Relaxed surfaces of Ni4Ge3Si (P21/m)

Miller indices refer to the conventional cell with roughly a = 5.4 Å, b = 3.4 Å, c = 11.6 Å, beta = 90.0°. A slab's termination, or an adsorbate's site, needn't be the most stable one. Unless it was free, the lattice is the bulk crystal's, which may come from another functional.

A (001) slab (6 Ge, 8 Ni and 2 Si atoms), relaxed in r2SCAN:
16
Lattice="3.4064 0 0 0 5.28 0 0 0 24.5256" pbc="T T F"
Ge 2.555 3.611 7.068
Ni 0.852 5.132 7.787
Ni 0.852 2.646 8.364
Ge 2.555 1.019 8.834
Si 0.852 4.273 9.907
Ni 2.555 2.721 10.473
Ni 2.555 5.278 11.121
Ge 0.852 1.638 11.747
Ge 2.555 3.641 12.779
Ni 0.852 0.002 13.405
Ni 0.852 2.559 14.052
Si 2.555 1.007 14.618
Ge 0.852 4.261 15.692
Ni 2.555 2.634 16.162
Ni 2.555 0.148 16.739
Ge 0.852 1.669 17.457

A (001) slab with H added as an adsorbate (12 Ge, 1 H, 16 Ni and 4 Si atoms), relaxed in r2SCAN with the first 16 atoms held:
33
Lattice="3.4064 5.28 0 -3.4064 5.28 0 0 0 24.5256" pbc="T T F"
Ge -0.852 3.611 5.818
Ge -0.852 8.891 5.818
Ni -2.555 5.132 6.537
Ni 0.852 5.132 6.537
Ni 0.852 2.646 7.114
Ni 0.852 7.926 7.114
Ge -0.852 6.299 7.584
Ge 2.555 6.299 7.584
Si -2.555 4.273 8.657
Si 0.852 4.273 8.657
Ni -0.852 2.721 9.223
Ni -0.852 8.001 9.223
Ni -0.852 5.278 9.871
Ni 2.555 5.278 9.871
Ge 0.852 1.638 10.497
Ge 0.852 6.918 10.497
Ge -0.849 3.642 11.527
Ge -0.855 8.922 11.527
Ni -2.555 5.297 12.179
Ni 0.852 5.277 12.171
Ni 0.852 2.596 12.807
Ni 0.852 7.808 12.799
Si -0.846 6.291 13.376
Si 2.549 6.291 13.376
Ge -2.555 4.219 14.374
Ge 0.852 4.269 14.537
Ni -0.898 2.63 14.941
Ni -0.805 7.91 14.941
Ni -1 5.439 15.519
Ni 2.703 5.439 15.519
Ge 0.852 6.733 16.162
Ge 0.852 1.806 16.309
H 0.852 2.249 17.784

A (001) slab with H added as an adsorbate (12 Ge, 1 H, 16 Ni and 4 Si atoms), relaxed in r2SCAN with the first 16 atoms held:
33
Lattice="3.4064 5.28 0 -3.4064 5.28 0 0 0 24.5256" pbc="T T F"
Ge -0.852 3.611 5.818
Ge -0.852 8.891 5.818
Ni -2.555 5.132 6.537
Ni 0.852 5.132 6.537
Ni 0.852 2.646 7.114
Ni 0.852 7.926 7.114
Ge -0.852 6.299 7.584
Ge 2.555 6.299 7.584
Si -2.555 4.273 8.657
Si 0.852 4.273 8.657
Ni -0.852 2.721 9.223
Ni -0.852 8.001 9.223
Ni -0.852 5.278 9.871
Ni 2.555 5.278 9.871
Ge 0.852 1.638 10.497
Ge 0.852 6.918 10.497
Ge -0.845 3.649 11.54
Ge -0.867 8.91 11.521
Ni -2.592 5.296 12.138
Ni 0.88 5.278 12.181
Ni 0.842 7.799 12.79
Ni 0.853 2.579 12.857
Si -0.86 6.233 13.382
Si 2.549 6.338 13.434
Ge -2.648 4.266 14.292
Ge 0.912 4.268 14.511
Ni -0.752 7.817 14.94
Ni -1.02 2.702 15.088
Ni 2.711 5.478 15.549
Ni -1.023 5.277 15.551
Ge 0.899 1.785 16.253
H -0.997 3.812 16.285
Ge 0.795 6.595 16.263

A (001) slab with O added as an adsorbate (12 Ge, 16 Ni, 1 O and 4 Si atoms), relaxed in r2SCAN with the first 16 atoms held:
33
Lattice="3.4064 5.28 0 -3.4064 5.28 0 0 0 24.5256" pbc="T T F"
Ge -0.852 3.611 5.818
Ge -0.852 8.891 5.818
Ni -2.555 5.132 6.537
Ni 0.852 5.132 6.537
Ni 0.852 2.646 7.114
Ni 0.852 7.926 7.114
Ge -0.852 6.299 7.584
Ge 2.555 6.299 7.584
Si -2.555 4.273 8.657
Si 0.852 4.273 8.657
Ni -0.852 2.721 9.223
Ni -0.852 8.001 9.223
Ni -0.852 5.278 9.871
Ni 2.555 5.278 9.871
Ge 0.852 1.638 10.497
Ge 0.852 6.918 10.497
Ge -0.859 3.645 11.529
Ge -0.844 8.925 11.529
Ni -2.555 5.288 12.175
Ni 0.852 5.293 12.175
Ni 0.852 2.507 12.768
Ni 0.852 7.87 12.837
Si -0.837 6.291 13.406
Si 2.541 6.291 13.406
Ge 0.852 4.167 14.351
Ge -2.555 4.367 14.455
Ni -0.897 2.656 14.96
Ni -0.806 7.936 14.96
Ni -0.713 5.406 15.533
Ni 2.417 5.406 15.533
Ge 0.852 1.544 15.999
Ge 0.852 7.397 16.581
O 0.852 5.592 16.721

A (001) slab (12 Ge, 16 Ni and 4 Si atoms), relaxed in r2SCAN with the first 16 atoms held:
32
Lattice="3.4064 5.28 0 -3.4064 5.28 0 0 0 24.5256" pbc="T T F"
Ge -0.852 3.611 5.818
Ge -0.852 8.891 5.818
Ni -2.555 5.132 6.537
Ni 0.852 5.132 6.537
Ni 0.852 2.646 7.114
Ni 0.852 7.926 7.114
Ge -0.852 6.299 7.584
Ge 2.555 6.299 7.584
Si -2.555 4.273 8.657
Si 0.852 4.273 8.657
Ni -0.852 2.721 9.223
Ni -0.852 8.001 9.223
Ni -0.852 5.278 9.871
Ni 2.555 5.278 9.871
Ge 0.852 1.638 10.497
Ge 0.852 6.918 10.497
Ge -0.867 3.644 11.532
Ge -0.836 8.924 11.532
Ni 0.852 5.297 12.15
Ni -2.555 5.28 12.177
Ni 0.852 2.532 12.766
Ni 0.852 7.871 12.86
Si -0.858 6.299 13.383
Si 2.561 6.299 13.383
Ge 0.852 4.26 14.325
Ge -2.555 4.262 14.577
Ni -0.709 2.628 14.951
Ni -0.995 7.908 14.951
Ni -0.683 5.443 15.501
Ni 2.386 5.443 15.501
Ge 0.852 1.386 16.242
Ge 0.852 7.167 16.197
